Relaxed structures from a DFT study of Co(iPr-amd) adsorbed on Al/Co-terminated CoAl(110)

They can include metastable forms and reference structures, such as a clean host or a free molecule. Learned potentials proposed many of the starting structures, and made any amorphous part.

A slab (Al56C8Co57H17N2, net moment 3.4 μB), relaxed in rev-vdW-DF2 with the first 56 atoms held:
140
Lattice="13.9062 0 0 -4.6354 11.472 0 0 0 25" pbc="T T F"
Al 0 0 6
Al 6.953 0 6
Co 4.635 0.819 6
Co 11.589 0.819 6
Al 2.318 1.639 6
Al 9.271 1.639 6
Co 0 2.458 6
Co 6.953 2.458 6
Al 4.635 3.278 6
Al 11.589 3.278 6
Co 2.318 4.097 6
Co 9.271 4.097 6
Al 0 4.917 6
Al 6.953 4.917 6
Co -2.318 5.736 6
Co 4.635 5.736 6
Al 2.318 6.555 6
Al 9.271 6.555 6
Co 0 7.375 6
Co 6.953 7.375 6
Al -2.318 8.194 6
Al 4.635 8.194 6
Co 2.318 9.014 6
Co 9.271 9.014 6
Al 0 9.833 6
Al 6.953 9.833 6
Co -2.318 10.653 6
Co 4.635 10.653 6
Al 3.477 0 8.007
Al 10.43 0 8.007
Co 1.159 0.819 8.007
Co 8.112 0.819 8.007
Al 5.794 1.639 8.007
Al 12.747 1.639 8.007
Co 3.477 2.458 8.007
Co 10.43 2.458 8.007
Al 1.159 3.278 8.007
Al 8.112 3.278 8.007
Co -1.159 4.097 8.007
Co 5.794 4.097 8.007
Al 3.477 4.917 8.007
Al 10.43 4.917 8.007
Co 1.159 5.736 8.007
Co 8.112 5.736 8.007
Al -1.159 6.555 8.007
Al 5.794 6.555 8.007
Co 3.477 7.375 8.007
Co 10.43 7.375 8.007
Al 1.159 8.194 8.007
Al 8.112 8.194 8.007
Co -1.159 9.014 8.007
Co 5.794 9.014 8.007
Al -3.477 9.833 8.007
Al 3.477 9.833 8.007
Co 1.159 10.653 8.007
Co 8.112 10.653 8.007
Al 6.952 0 10.017
Co 4.638 0.82 9.996
Co 11.583 0.828 10.004
Al 2.32 1.639 10.012
Al 9.26 1.632 9.999
Co -0.003 2.466 10.003
Co 6.952 2.459 9.995
Al 4.635 3.278 10.015
Al 11.589 3.28 10.02
Co 2.317 4.097 9.996
Co 9.277 4.09 10.009
Al 0.008 4.923 10.003
Al 6.953 4.918 10.014
Co -2.313 5.728 10.008
Co 4.634 5.736 9.996
Al 2.318 6.556 10.018
Al 9.271 6.557 10.015
Co 0.001 7.376 9.994
Co 6.951 7.377 9.993
Al -2.317 8.195 10.012
Al 4.635 8.193 10.016
Co 2.318 9.014 9.995
Co 9.27 9.015 9.991
Al 0.001 9.834 10.015
Al 6.953 9.833 10.014
Co -2.315 10.652 9.992
Co 4.634 10.651 9.993
Al -4.634 11.471 10.012
Co 1.17 0.819 11.929
Co 8.12 0.827 11.935
Co 3.479 2.456 11.94
Co 5.791 4.1 11.94
Co 1.15 5.729 11.936
Co 8.107 5.738 11.936
Co 3.477 7.376 11.94
Co 10.432 7.382 11.935
Co -1.159 9.017 11.939
Co 5.794 9.011 11.942
Co 8.113 10.649 11.938
Co 1.158 10.652 11.94
Co 10.413 2.452 11.987
Co -1.151 4.106 11.996
Al 3.479 -0.001 12.133
Al 5.796 1.64 12.131
Al 12.768 1.619 12.121
Al 1.17 3.268 12.139
Al 8.097 3.288 12.133
Al 3.474 4.916 12.13
Al -1.16 6.57 12.129
Al 5.793 6.556 12.134
Al 1.158 8.193 12.13
Al 8.112 8.195 12.13
Al -3.475 9.835 12.127
Al 3.477 9.835 12.129
Al 5.795 11.458 12.12
Al 10.416 4.94 12.163
Co 11.598 3.216 13.781
H 12.731 0.274 14.39
H 10.868 6.559 14.736
H 8.762 5.101 14.866
N 12.092 2.01 15.254
C 12.593 0.657 15.43
H 0.771 1.261 15.496
N 11.158 3.958 15.574
H 5.969 11.262 15.598
C 11.03 6.39 15.814
C 8.947 4.965 15.944
H 7.298 10.131 15.944
H -1.794 6.435 16.006
H -4.16 11.062 16.039
C 0.081 0.618 16.063
C 6.954 11.169 16.08
C 11.587 2.844 16.172
H 8.531 3.991 16.242
C 10.45 5.041 16.239
H 10.539 7.212 16.358
H 8.405 5.758 16.482
H 0.072 0.958 17.109
H 6.83 11.345 17.158
H 10.589 4.938 17.332
C 11.501 2.588 17.651
H 10.468 2.335 17.937
H 12.155 1.765 17.951
H 11.79 3.486 18.214

A slab (Al56C8Co57H17N2, net moment 4 μB), relaxed in rev-vdW-DF2 with the first 56 atoms held:
140
Lattice="13.9062 0 0 -4.6354 11.472 0 0 0 25" pbc="T T F"
Al 0 0 6
Al 6.953 0 6
Co 4.635 0.819 6
Co 11.589 0.819 6
Al 2.318 1.639 6
Al 9.271 1.639 6
Co 0 2.458 6
Co 6.953 2.458 6
Al 4.635 3.278 6
Al 11.589 3.278 6
Co 2.318 4.097 6
Co 9.271 4.097 6
Al 0 4.917 6
Al 6.953 4.917 6
Co -2.318 5.736 6
Co 4.635 5.736 6
Al 2.318 6.555 6
Al 9.271 6.555 6
Co 0 7.375 6
Co 6.953 7.375 6
Al -2.318 8.194 6
Al 4.635 8.194 6
Co 2.318 9.014 6
Co 9.271 9.014 6
Al 0 9.833 6
Al 6.953 9.833 6
Co -2.318 10.653 6
Co 4.635 10.653 6
Al 3.477 0 8.007
Al 10.43 0 8.007
Co 1.159 0.819 8.007
Co 8.112 0.819 8.007
Al 5.794 1.639 8.007
Al 12.747 1.639 8.007
Co 3.477 2.458 8.007
Co 10.43 2.458 8.007
Al 1.159 3.278 8.007
Al 8.112 3.278 8.007
Co -1.159 4.097 8.007
Co 5.794 4.097 8.007
Al 3.477 4.917 8.007
Al 10.43 4.917 8.007
Co 1.159 5.736 8.007
Co 8.112 5.736 8.007
Al -1.159 6.555 8.007
Al 5.794 6.555 8.007
Co 3.477 7.375 8.007
Co 10.43 7.375 8.007
Al 1.159 8.194 8.007
Al 8.112 8.194 8.007
Co -1.159 9.014 8.007
Co 5.794 9.014 8.007
Al -3.477 9.833 8.007
Al 3.477 9.833 8.007
Co 1.159 10.653 8.007
Co 8.112 10.653 8.007
Al 6.954 0.002 10.012
Al 13.904 0.001 10.017
Co 4.632 0.815 9.996
Co 11.588 0.824 9.992
Al 2.314 1.641 10.015
Al 9.268 1.642 10.019
Co -0.004 2.457 9.992
Co 6.949 2.465 10.002
Al 4.617 3.255 9.978
Al 11.584 3.279 10.01
Co 2.327 4.116 10.023
Co 9.265 4.105 10.01
Al -0.007 4.909 10.01
Al 6.966 4.918 9.995
Co 4.633 5.721 10.035
Co 11.587 5.736 9.992
Al 2.335 6.559 10.039
Al 9.279 6.558 10.012
Co -0.001 7.366 9.993
Co 6.966 7.379 9.98
Al -2.322 8.195 10.011
Al 4.623 8.2 10.043
Co 2.329 9.002 10.008
Co 9.27 9.014 9.989
Al -0.006 9.835 10.014
Al 6.955 9.845 9.999
Co -2.322 10.655 9.996
Co 4.634 10.655 9.992
Co 1.155 0.822 11.941
Co 8.102 0.822 11.94
Co 3.479 2.486 11.934
Co 10.432 2.475 11.938
Co -1.178 4.087 11.937
Co 5.78 4.064 11.912
Co 1.127 5.747 11.924
Co 10.42 7.38 11.938
Co -1.19 9.022 11.937
Co 5.827 9.077 11.928
Co 1.158 10.671 11.937
Co 8.093 10.659 11.937
Co 8.089 5.723 12.003
Al 5.797 6.666 11.992
Al 3.474 0.012 12.131
Al 10.421 0.036 12.141
Al 5.794 1.631 12.134
Al 12.742 1.636 12.137
Al 1.154 3.268 12.085
Al 10.426 4.919 12.139
Al -1.183 6.557 12.109
Co 3.392 7.385 12.091
Al 1.107 8.243 12.064
Al 8.122 8.213 12.107
Al -3.497 9.843 12.133
Al 3.482 9.845 12.129
Al 8.121 3.258 12.189
Al 3.558 4.928 12.286
Co 6.602 5.079 13.665
H 1.436 5.513 13.718
N 3.412 6.229 13.872
C 2.102 5.899 14.558
H 1.232 7.922 14.681
C 4.379 6.698 14.786
N 5.545 6.105 14.938
H 8.187 7.177 14.926
H 2.786 3.863 14.956
H 3.24 8.492 15.127
H 6.983 8.461 15.148
C 1.271 6.98 15.249
H 0.237 6.609 15.327
C 2.301 4.7 15.484
C 7.456 7.596 15.636
C 4.054 7.935 15.595
H 4.928 8.598 15.637
H 7.796 4.835 15.756
H 1.331 4.353 15.87
C 6.442 6.527 16.051
H 2.934 4.976 16.343
H 1.624 7.195 16.267
H 8.004 7.953 16.521
C 7.155 5.267 16.55
H 3.77 7.692 16.633
H 6.437 4.498 16.867
H 5.823 6.916 16.875
H 7.814 5.511 17.396

A slab (Al56C8Co57H17N2, net moment 3.7 μB), relaxed in rev-vdW-DF2 with the first 56 atoms held:
140
Lattice="13.9062 0 0 -4.6354 11.472 0 0 0 25" pbc="T T F"
Al 0 0 6
Al 6.953 0 6
Co 4.635 0.819 6
Co 11.589 0.819 6
Al 2.318 1.639 6
Al 9.271 1.639 6
Co 0 2.458 6
Co 6.953 2.458 6
Al 4.635 3.278 6
Al 11.589 3.278 6
Co 2.318 4.097 6
Co 9.271 4.097 6
Al 0 4.917 6
Al 6.953 4.917 6
Co -2.318 5.736 6
Co 4.635 5.736 6
Al 2.318 6.555 6
Al 9.271 6.555 6
Co 0 7.375 6
Co 6.953 7.375 6
Al -2.318 8.194 6
Al 4.635 8.194 6
Co 2.318 9.014 6
Co 9.271 9.014 6
Al 0 9.833 6
Al 6.953 9.833 6
Co -2.318 10.653 6
Co 4.635 10.653 6
Al 3.477 0 8.007
Al 10.43 0 8.007
Co 1.159 0.819 8.007
Co 8.112 0.819 8.007
Al 5.794 1.639 8.007
Al 12.747 1.639 8.007
Co 3.477 2.458 8.007
Co 10.43 2.458 8.007
Al 1.159 3.278 8.007
Al 8.112 3.278 8.007
Co -1.159 4.097 8.007
Co 5.794 4.097 8.007
Al 3.477 4.917 8.007
Al 10.43 4.917 8.007
Co 1.159 5.736 8.007
Co 8.112 5.736 8.007
Al -1.159 6.555 8.007
Al 5.794 6.555 8.007
Co 3.477 7.375 8.007
Co 10.43 7.375 8.007
Al 1.159 8.194 8.007
Al 8.112 8.194 8.007
Co -1.159 9.014 8.007
Co 5.794 9.014 8.007
Al -3.477 9.833 8.007
Al 3.477 9.833 8.007
Co 1.159 10.653 8.007
Co 8.112 10.653 8.007
Al 0.006 0.005 10.006
Al 6.952 0 10.014
Co 4.634 0.819 9.994
Co 11.592 0.813 10.006
Al 2.318 1.64 10.017
Al 9.27 1.64 10.014
Co 0.001 2.459 9.993
Co 6.951 2.459 9.992
Al 4.635 3.277 10.014
Al 11.59 3.279 10.012
Co 2.318 4.097 9.995
Co 9.271 4.098 9.989
Al 0.001 4.918 10.014
Al 6.952 4.917 10.014
Co -2.315 5.736 9.991
Co 4.635 5.735 9.994
Al 2.317 6.555 10.017
Al 9.272 6.556 10.014
Co 0.002 7.376 9.994
Co 6.949 7.383 10.008
Al -2.316 8.195 10.012
Al 4.628 8.189 10.004
Co 2.317 9.013 9.993
Co 9.265 9.02 10.007
Al 0 9.834 10.013
Al 6.953 9.834 10.026
Co 4.641 10.647 10.007
Co -2.317 10.654 9.993
Co 1.152 0.816 11.937
Co 8.107 0.82 11.937
Co 3.477 2.46 11.939
Co 10.434 2.465 11.935
Co -1.157 4.102 11.939
Co 5.793 4.094 11.94
Co 1.157 5.735 11.939
Co 8.111 5.735 11.937
Co 3.484 7.38 11.936
Co 10.435 7.379 11.934
Co -1.154 9.015 11.937
Co 1.153 10.652 11.938
Co 5.782 9.006 12.005
Co 8.119 10.658 12.007
Al 3.475 0.001 12.132
Al 10.42 0.016 12.142
Al 5.791 1.638 12.13
Al 12.751 1.653 12.123
Al 1.159 3.278 12.13
Al 8.11 3.28 12.117
Al 3.476 4.917 12.13
Al 10.433 4.919 12.118
Al 5.793 6.541 12.129
Al -1.156 6.557 12.13
Al 1.16 8.194 12.132
Al 8.122 8.183 12.149
Al -3.463 9.833 12.121
Al 3.461 9.835 12.124
Co 6.931 9.837 13.827
H 8.681 0.485 14.459
H 8.059 6.469 14.528
H 10.814 1.926 14.556
H 10.073 8.072 14.599
N 7.629 9.013 15.516
N 6.33 10.785 15.489
C 8.747 0.359 15.556
C 7.962 6.586 15.622
C 10.836 1.78 15.651
C 9.941 8.157 15.692
H 3.663 10.86 15.811
H 6.902 6.45 15.884
C 10.202 0.436 16.023
H 8.149 1.161 16.015
H 11.887 1.834 15.975
H -3.602 9.15 15.998
H 10.281 2.614 16.108
H 8.551 5.783 16.092
C 8.47 7.958 16.068
H 10.574 7.388 16.163
C 7.118 10.011 16.241
H 10.191 0.355 17.125
H 8.39 7.989 17.171
C 7.408 10.254 17.701
H 7.415 11.328 17.922
H 8.383 9.841 17.983
H 6.642 9.783 18.337

A slab (Al56C8Co57H17N2, net moment 3.4 μB), relaxed in rev-vdW-DF2 with the first 56 atoms held:
140
Lattice="13.9062 0 0 -4.6354 11.472 0 0 0 25" pbc="T T F"
Al 0 0 6
Al 6.953 0 6
Co 4.635 0.819 6
Co 11.589 0.819 6
Al 2.318 1.639 6
Al 9.271 1.639 6
Co 0 2.458 6
Co 6.953 2.458 6
Al 4.635 3.278 6
Al 11.589 3.278 6
Co 2.318 4.097 6
Co 9.271 4.097 6
Al 0 4.917 6
Al 6.953 4.917 6
Co -2.318 5.736 6
Co 4.635 5.736 6
Al 2.318 6.555 6
Al 9.271 6.555 6
Co 0 7.375 6
Co 6.953 7.375 6
Al -2.318 8.194 6
Al 4.635 8.194 6
Co 2.318 9.014 6
Co 9.271 9.014 6
Al 0 9.833 6
Al 6.953 9.833 6
Co -2.318 10.653 6
Co 4.635 10.653 6
Al 3.477 0 8.007
Al 10.43 0 8.007
Co 1.159 0.819 8.007
Co 8.112 0.819 8.007
Al 5.794 1.639 8.007
Al 12.747 1.639 8.007
Co 3.477 2.458 8.007
Co 10.43 2.458 8.007
Al 1.159 3.278 8.007
Al 8.112 3.278 8.007
Co -1.159 4.097 8.007
Co 5.794 4.097 8.007
Al 3.477 4.917 8.007
Al 10.43 4.917 8.007
Co 1.159 5.736 8.007
Co 8.112 5.736 8.007
Al -1.159 6.555 8.007
Al 5.794 6.555 8.007
Co 3.477 7.375 8.007
Co 10.43 7.375 8.007
Al 1.159 8.194 8.007
Al 8.112 8.194 8.007
Co -1.159 9.014 8.007
Co 5.794 9.014 8.007
Al -3.477 9.833 8.007
Al 3.477 9.833 8.007
Co 1.159 10.653 8.007
Co 8.112 10.653 8.007
Al 0 0 10.013
Al 6.952 -0.001 10.016
Co 4.635 0.82 9.996
Co 11.588 0.819 9.99
Al 2.318 1.64 10.015
Al 9.269 1.637 10.012
Co 0.002 2.457 9.994
Co 6.953 2.458 9.996
Al 4.635 3.277 10.018
Al 11.589 3.276 10.012
Co 2.319 4.098 9.996
Co 9.265 4.104 10.003
Al 0.001 4.916 10.015
Al 6.945 4.911 10.003
Co 4.634 5.736 9.994
Co 11.583 5.743 10.004
Al 2.317 6.555 10.015
Al 9.27 6.555 10.021
Co 0.001 7.374 9.995
Co 6.959 7.368 10.008
Al -2.308 8.201 10
Al 4.634 8.195 10.013
Co 2.316 9.013 9.995
Co 9.276 9.005 10.009
Al 0 9.834 10.017
Al 6.953 9.833 10.015
Co -2.317 10.654 9.995
Co 4.632 10.654 9.992
Co 1.158 0.823 11.94
Co 8.113 0.817 11.941
Co 10.427 2.449 11.929
Co 3.475 2.457 11.94
Co -1.156 4.093 11.936
Co 5.805 4.103 11.936
Co 1.163 5.735 11.942
Co 3.472 7.377 11.939
Co -1.169 9.008 11.935
Co 5.787 9.015 11.934
Co 1.159 10.654 11.94
Co 8.113 10.657 11.935
Co 8.099 5.731 11.996
Co 10.443 7.388 11.99
Al 5.795 1.64 12.129
Al 12.747 1.637 12.127
Al 1.159 3.278 12.135
Al 8.118 3.264 12.138
Al 3.48 4.917 12.132
Al 10.441 4.893 12.124
Al -1.145 6.547 12.126
Al 5.78 6.562 12.128
Al 1.156 8.195 12.13
Al -3.481 9.85 12.133
Al 3.474 9.834 12.132
Al -1.161 11.471 12.13
Al 5.794 11.471 12.128
Al 8.096 8.215 12.162
Co 9.315 6.53 13.784
H 11.6 4.375 14.441
H 6.376 8.314 14.737
H 8.45 9.832 14.836
N 10.213 5.617 15.275
H 9.905 2.936 15.476
C 11.265 4.632 15.472
N 8.746 7.206 15.568
H -1.079 6.127 15.703
C 6.488 8.123 15.817
C 8.517 9.626 15.917
H 6.091 7.119 16.027
H 11.547 2.562 16.059
C 10.747 3.32 16.072
H -0.568 4.463 16.07
C -1.395 5.182 16.173
C 9.582 6.369 16.185
C 7.957 8.233 16.23
H 9.574 9.706 16.214
H 5.876 8.865 16.352
H 7.942 10.403 16.445
H 10.408 3.44 17.112
H -1.552 5.364 17.246
H 8.018 8.081 17.324
C 9.762 6.302 17.677
H 10.331 5.417 17.972
H 10.293 7.196 18.04
H 8.785 6.271 18.179

A slab (Al56C8Co57H17N2, net moment 4 μB), relaxed in rev-vdW-DF2 with the first 56 atoms held:
140
Lattice="13.9062 0 0 -4.6354 11.472 0 0 0 25" pbc="T T F"
Al 0 0 6
Al 6.953 0 6
Co 4.635 0.819 6
Co 11.589 0.819 6
Al 2.318 1.639 6
Al 9.271 1.639 6
Co 0 2.458 6
Co 6.953 2.458 6
Al 4.635 3.278 6
Al 11.589 3.278 6
Co 2.318 4.097 6
Co 9.271 4.097 6
Al 0 4.917 6
Al 6.953 4.917 6
Co -2.318 5.736 6
Co 4.635 5.736 6
Al 2.318 6.555 6
Al 9.271 6.555 6
Co 0 7.375 6
Co 6.953 7.375 6
Al -2.318 8.194 6
Al 4.635 8.194 6
Co 2.318 9.014 6
Co 9.271 9.014 6
Al 0 9.833 6
Al 6.953 9.833 6
Co -2.318 10.653 6
Co 4.635 10.653 6
Al 3.477 0 8.007
Al 10.43 0 8.007
Co 1.159 0.819 8.007
Co 8.112 0.819 8.007
Al 5.794 1.639 8.007
Al 12.747 1.639 8.007
Co 3.477 2.458 8.007
Co 10.43 2.458 8.007
Al 1.159 3.278 8.007
Al 8.112 3.278 8.007
Co -1.159 4.097 8.007
Co 5.794 4.097 8.007
Al 3.477 4.917 8.007
Al 10.43 4.917 8.007
Co 1.159 5.736 8.007
Co 8.112 5.736 8.007
Al -1.159 6.555 8.007
Al 5.794 6.555 8.007
Co 3.477 7.375 8.007
Co 10.43 7.375 8.007
Al 1.159 8.194 8.007
Al 8.112 8.194 8.007
Co -1.159 9.014 8.007
Co 5.794 9.014 8.007
Al -3.477 9.833 8.007
Al 3.477 9.833 8.007
Co 1.159 10.653 8.007
Co 8.112 10.653 8.007
Co 4.64 0.807 10.012
Co 11.604 0.822 9.977
Al 2.317 1.632 10.011
Al 9.292 1.657 9.975
Co 6.958 2.444 10.006
Co 0.001 2.454 9.991
Al 4.633 3.269 10.011
Al 11.597 3.285 10.012
Co 2.312 4.088 9.986
Co 9.277 4.103 9.992
Al -0.004 4.912 10.01
Al 6.956 4.912 10.008
Co -2.317 5.74 9.993
Co 4.629 5.734 9.984
Al 2.303 6.54 9.998
Al 9.274 6.561 10.012
Co -0.005 7.373 9.989
Co 6.95 7.398 10.008
Al -2.32 8.195 10.017
Al 4.646 8.202 10.038
Co 2.328 9.015 10.031
Co 9.267 9.018 10
Al -0.001 9.828 10.014
Co -2.313 10.649 9.997
Co 4.619 10.653 10.033
Al -4.629 11.469 10.013
Al 2.302 11.468 10.009
Al 6.945 9.83 10.05
Co 1.164 0.813 11.94
Co 8.144 0.835 11.926
Co 3.463 2.439 11.931
Co 10.432 2.469 11.92
Co -1.153 4.101 11.94
Co 5.792 4.078 11.929
Co 1.143 5.711 11.933
Co 8.133 5.738 11.934
Co 3.471 7.28 11.905
Co 10.429 7.373 11.941
Co -1.153 9.012 11.94
Al 10.482 0.025 12.017
Al 5.828 6.494 12.048
Co 1.179 10.656 12.021
Co 8.142 10.669 11.953
Al 12.761 1.655 12.127
Al 1.155 3.265 12.137
Al 8.104 3.298 12.101
Al 3.468 4.862 12.106
Al 10.441 4.919 12.132
Al -1.161 6.552 12.134
Al 1.142 8.166 12.084
Al 8.117 8.199 12.134
Co 5.767 8.954 12.104
Al -3.463 9.829 12.135
Al -1.158 11.467 12.146
Al 5.763 1.658 12.184
Al 3.477 9.788 12.19
Co 7.133 0.071 13.725
H 3.644 7.352 13.715
N 4.553 9.263 13.806
C 4.04 8.04 14.529
H 6.006 7.09 14.692
C 4.879 10.271 14.749
H 9.119 2.5 14.773
H 2.075 8.929 14.894
N 3.999 11.217 14.961
H 10.636 1.662 15.127
H 6.804 9.39 15.074
C 5.086 7.222 15.282
C 2.837 8.334 15.423
H 4.678 6.223 15.5
C 6.178 10.177 15.506
H 6.737 11.122 15.454
C 9.666 1.951 15.554
H 6.903 1.671 15.712
H 2.376 7.383 15.73
C 8.849 0.75 16.032
H 5.352 7.691 16.241
H 3.132 8.881 16.332
H 9.848 2.635 16.397
C 7.471 1.186 16.528
H 6.001 9.96 16.573
H 6.887 0.331 16.899
H 9.385 0.26 16.863
H 7.568 1.922 17.339
